Relaxed structures: R-3m CuAlO2(01-12) on Fd-3m Ge(110)

4 cells of CuAlO2(01-12) on 3 of Ge(110), with [2-1-10] along [001]; the film is strained by +2.1% and −0.2% in the plane and −0.6% along its normal. The learned potential PET-MAD placed the film on the substrate, for up to three pairs of terminations. DFT then relaxed up to 6 Å on each side of the interface, with the rest of the substrate held and the rest of the film rigid, and the same atoms of each slab alone.

The interface (32 Al, 32 Cu, 66 Ge, 6 H and 64 O atoms), relaxed in r2SCAN+rVV10:
200
Lattice="0 5.658 0 -12.0024 0 0 0 0 53.76" pbc="T T F"
H -11.991 1.942 6.624
H -7.991 1.942 6.624
H -3.99 1.942 6.624
H -10.001 5.136 6.62
H -6 5.136 6.62
H -1.999 5.136 6.62
Ge -11.999 2.852 7.865
Ge -7.998 2.852 7.865
Ge -3.997 2.852 7.865
Ge -9.998 4.229 7.865
Ge -5.997 4.229 7.865
Ge -1.997 4.229 7.865
Ge -9.998 0.001 9.837
Ge -5.998 0.001 9.837
Ge -1.997 0.001 9.837
Ge -11.998 1.418 9.836
Ge -7.998 1.418 9.836
Ge -3.997 1.418 9.836
Ge -12.001 2.829 11.839
Ge -8 2.829 11.839
Ge -3.999 2.829 11.839
Ge -9.999 4.246 11.839
Ge -5.999 4.246 11.839
Ge -1.998 4.246 11.839
Ge -10.002 0 13.84
Ge -6.001 0 13.84
Ge -2 0 13.84
Ge -8.002 1.415 13.84
Ge -4.001 1.415 13.84
Ge 0 1.415 13.84
Ge -8.002 2.829 15.84
Ge -4.001 2.829 15.84
Ge 0 2.829 15.84
Ge -10.002 4.244 15.84
Ge -6.001 4.244 15.84
Ge -2 4.244 15.84
Ge -10.002 0 17.841
Ge -6.001 0 17.841
Ge -2 0 17.841
Ge -8.002 1.415 17.841
Ge -4.001 1.415 17.841
Ge 0 1.415 17.841
Ge -8.002 2.829 19.841
Ge -4.001 2.829 19.841
Ge 0 2.829 19.841
Ge -10.002 4.244 19.841
Ge -6.001 4.244 19.841
Ge -2 4.244 19.841
Ge -10.002 0 21.841
Ge -6.001 0 21.841
Ge -2 0 21.841
Ge -8.002 1.415 21.841
Ge -4.001 1.415 21.841
Ge 0 1.415 21.841
Ge -11.98 2.841 23.821
Ge -8.017 2.839 23.83
Ge -5.979 4.231 23.821
Ge -2.016 4.233 23.83
Ge -3.999 2.799 23.891
Ge -10 4.273 23.891
Ge -5.988 0.015 25.779
Ge -1.991 0.036 25.799
Ge -11.989 1.399 25.779
Ge -7.992 1.378 25.799
Ge -3.984 1.472 25.99
Ge -9.985 5.6 25.991
Ge -4.007 3.395 27.714
Ge -10.008 3.677 27.714
Ge -7.818 2.588 27.896
Ge -0.202 2.572 27.876
Ge -6.203 4.5 27.876
Ge -1.817 4.483 27.896
O -4.083 0.637 29.844
O -10.085 0.777 29.844
O -4.049 3.369 29.795
O -10.05 3.703 29.795
Cu -2.221 0.563 30.121
Cu -8.222 0.852 30.12
Al -11.206 2.158 30.274
Cu -2.208 3.522 30.349
Cu -8.209 3.55 30.349
Al -5.205 4.914 30.274
Al -5.097 2.012 30.447
Al -11.098 5.06 30.447
O -6.406 0.701 30.777
O -0.405 0.713 30.777
O -6.354 3.464 30.803
O -0.353 3.609 30.803
O -4.78 2.081 32.246
O -10.8 2.157 32.161
O -4.799 4.915 32.161
O -10.781 4.991 32.246
Cu -8.984 2.134 32.64
Cu -2.983 4.938 32.64
Al -11.999 0.742 32.654
Al -5.998 0.673 32.654
Cu -2.966 2.118 32.682
Al -5.975 3.514 32.659
Al -11.977 3.558 32.659
Cu -8.967 4.954 32.682
O -7.173 2.106 33.137
O -1.162 2.142 33.135
O -7.163 4.931 33.135
O -1.172 4.968 33.137
O -11.565 0.718 34.503
O -5.563 0.694 34.503
O -11.562 3.541 34.505
O -5.561 3.529 34.505
Cu -9.745 0.705 34.991
Cu -3.744 0.705 34.991
Al -6.745 2.122 34.992
Al -0.744 2.122 34.992
Cu -9.745 3.534 34.991
Cu -3.744 3.534 34.991
Al -6.745 4.951 34.992
Al -0.744 4.951 34.992
O -7.922 0.717 35.499
O -1.921 0.717 35.499
O -7.922 3.546 35.499
O -1.921 3.546 35.499
O -6.264 2.114 36.831
O -0.263 2.114 36.831
O -6.264 4.943 36.831
O -0.263 4.943 36.831
Al -7.442 0.707 37.336
Al -1.441 0.707 37.336
Cu -10.442 2.12 37.334
Cu -4.441 2.12 37.334
Al -7.442 3.536 37.336
Al -1.441 3.536 37.336
Cu -10.442 4.949 37.334
Cu -4.441 4.949 37.334
O -8.619 2.131 37.842
O -2.618 2.131 37.842
O -8.619 4.96 37.842
O -2.618 4.96 37.842
O -6.961 0.7 39.174
O -0.96 0.7 39.174
O -6.961 3.529 39.174
O -0.96 3.529 39.174
Cu -11.139 0.705 39.678
Cu -5.138 0.705 39.678
Al -8.139 2.122 39.679
Al -2.138 2.122 39.679
Cu -11.139 3.534 39.678
Cu -5.138 3.534 39.678
Al -8.139 4.951 39.679
Al -2.138 4.951 39.679
O -9.316 0.717 40.186
O -3.315 0.717 40.186
O -9.316 3.546 40.186
O -3.315 3.546 40.186
O -7.659 2.114 41.518
O -1.657 2.114 41.518
O -7.659 4.943 41.518
O -1.657 4.943 41.518
Al -8.836 0.707 42.023
Al -2.835 0.707 42.023
Cu -11.836 2.12 42.022
Cu -5.835 2.12 42.022
Al -8.836 3.536 42.023
Al -2.835 3.536 42.023
Cu -11.836 4.949 42.022
Cu -5.835 4.949 42.022
O -10.014 2.123 42.509
O -4.013 2.123 42.509
O -10.014 4.952 42.509
O -4.013 4.952 42.509
O -8.425 0.706 43.894
O -2.424 0.706 43.894
O -8.425 3.535 43.894
O -2.424 3.535 43.894
Cu -6.615 0.704 44.336
Cu -0.614 0.704 44.336
Cu -6.615 3.533 44.336
Cu -0.614 3.533 44.336
Al -9.6 2.122 44.365
Al -3.599 2.122 44.365
Al -9.6 4.951 44.365
Al -3.599 4.951 44.365
O -10.795 0.707 44.772
O -4.794 0.707 44.772
O -10.795 3.536 44.772
O -4.794 3.536 44.772
O -9.272 2.121 46.309
O -3.271 2.121 46.309
O -9.272 4.95 46.309
O -3.271 4.95 46.309
Al -10.591 0.709 46.609
Al -4.59 0.709 46.609
Al -10.591 3.538 46.609
Al -4.59 3.538 46.609
Cu -7.41 2.119 46.687
Cu -1.408 2.119 46.687
Cu -7.41 4.948 46.687
Cu -1.408 4.948 46.687
O -11.597 2.122 47.134
O -5.596 2.122 47.134
O -11.597 4.951 47.134
O -5.596 4.951 47.134

The strained slab of R-3m CuAlO2(01-12) alone (32 Al, 32 Cu and 64 O atoms), relaxed in r2SCAN+rVV10:
128
Lattice="0 5.658 0 -12.0024 0 0 0 0 30.72" pbc="T T F"
O -10.007 0.708 6.739
O -4.005 0.708 6.739
O -10.006 3.537 6.739
O -4.005 3.537 6.74
Cu -8.197 0.708 7.201
Cu -2.195 0.708 7.201
Cu -8.196 3.537 7.201
Cu -2.195 3.537 7.201
Al -11.007 2.123 7.269
Al -5.006 2.122 7.269
Al -11.007 4.951 7.269
Al -5.006 4.952 7.269
O -6.331 0.708 7.565
O -0.329 0.708 7.564
O -6.33 3.537 7.565
O -0.33 3.537 7.565
O -10.801 2.123 9.095
O -4.8 2.123 9.095
O -10.801 4.952 9.095
O -4.8 4.952 9.095
Al -11.999 0.708 9.502
Al -5.997 0.709 9.502
Cu -8.982 2.123 9.541
Cu -2.98 2.123 9.541
Al -11.999 3.538 9.502
Al -5.997 3.537 9.502
Cu -8.982 4.952 9.542
Cu -2.981 4.952 9.541
O -7.169 2.123 9.975
O -1.168 2.123 9.975
O -7.169 4.953 9.975
O -1.168 4.953 9.975
O -11.577 0.708 11.357
O -5.575 0.708 11.357
O -11.577 3.537 11.357
O -5.575 3.537 11.357
Cu -9.754 0.707 11.843
Cu -3.752 0.707 11.843
Al -6.754 2.124 11.844
Al -0.752 2.124 11.844
Cu -9.754 3.536 11.843
Cu -3.752 3.536 11.843
Al -6.754 4.953 11.844
Al -0.752 4.953 11.844
O -7.931 0.719 12.351
O -1.929 0.719 12.351
O -7.931 3.548 12.351
O -1.929 3.548 12.351
O -6.273 2.116 13.682
O -0.272 2.116 13.682
O -6.273 4.945 13.682
O -0.272 4.945 13.682
Al -7.451 0.709 14.188
Al -1.45 0.709 14.188
Cu -10.451 2.122 14.186
Cu -4.449 2.122 14.186
Al -7.451 3.538 14.188
Al -1.45 3.538 14.188
Cu -10.451 4.951 14.186
Cu -4.449 4.951 14.186
O -8.628 2.133 14.694
O -2.626 2.133 14.694
O -8.628 4.962 14.694
O -2.626 4.962 14.694
O -6.97 0.702 16.026
O -0.969 0.702 16.026
O -6.97 3.531 16.026
O -0.969 3.531 16.026
Cu -11.148 0.707 16.53
Cu -5.146 0.707 16.53
Al -8.148 2.124 16.531
Al -2.147 2.124 16.531
Cu -11.148 3.536 16.53
Cu -5.146 3.536 16.53
Al -8.148 4.953 16.531
Al -2.147 4.953 16.531
O -9.325 0.719 17.038
O -3.323 0.719 17.038
O -9.325 3.548 17.038
O -3.323 3.548 17.038
O -7.667 2.116 18.37
O -1.666 2.116 18.37
O -7.667 4.945 18.37
O -1.666 4.945 18.37
Al -8.845 0.709 18.875
Al -2.844 0.709 18.875
Cu -11.845 2.122 18.873
Cu -5.843 2.122 18.873
Al -8.845 3.538 18.875
Al -2.844 3.538 18.875
Cu -11.845 4.951 18.873
Cu -5.843 4.951 18.873
O -10.023 2.124 19.36
O -4.022 2.124 19.36
O -10.023 4.954 19.36
O -4.022 4.954 19.36
O -8.434 0.708 20.746
O -2.432 0.708 20.746
O -8.434 3.537 20.746
O -2.432 3.537 20.746
Cu -6.624 0.706 21.188
Cu -0.623 0.706 21.188
Al -9.609 2.124 21.217
Al -3.607 2.124 21.217
Cu -6.624 3.535 21.188
Cu -0.623 3.535 21.188
Al -9.609 4.953 21.217
Al -3.607 4.953 21.217
O -10.804 0.709 21.624
O -4.802 0.709 21.624
O -10.804 3.538 21.624
O -4.802 3.538 21.624
O -9.281 2.123 23.161
O -3.279 2.123 23.161
O -9.281 4.952 23.161
O -3.279 4.952 23.161
Al -10.6 0.711 23.461
Al -4.599 0.711 23.461
Cu -7.418 2.121 23.539
Cu -1.417 2.121 23.539
Al -10.6 3.54 23.461
Al -4.599 3.54 23.461
Cu -7.418 4.95 23.539
Cu -1.417 4.95 23.539
O -11.606 2.124 23.986
O -5.605 2.124 23.986
O -11.606 4.953 23.986
O -5.605 4.953 23.986
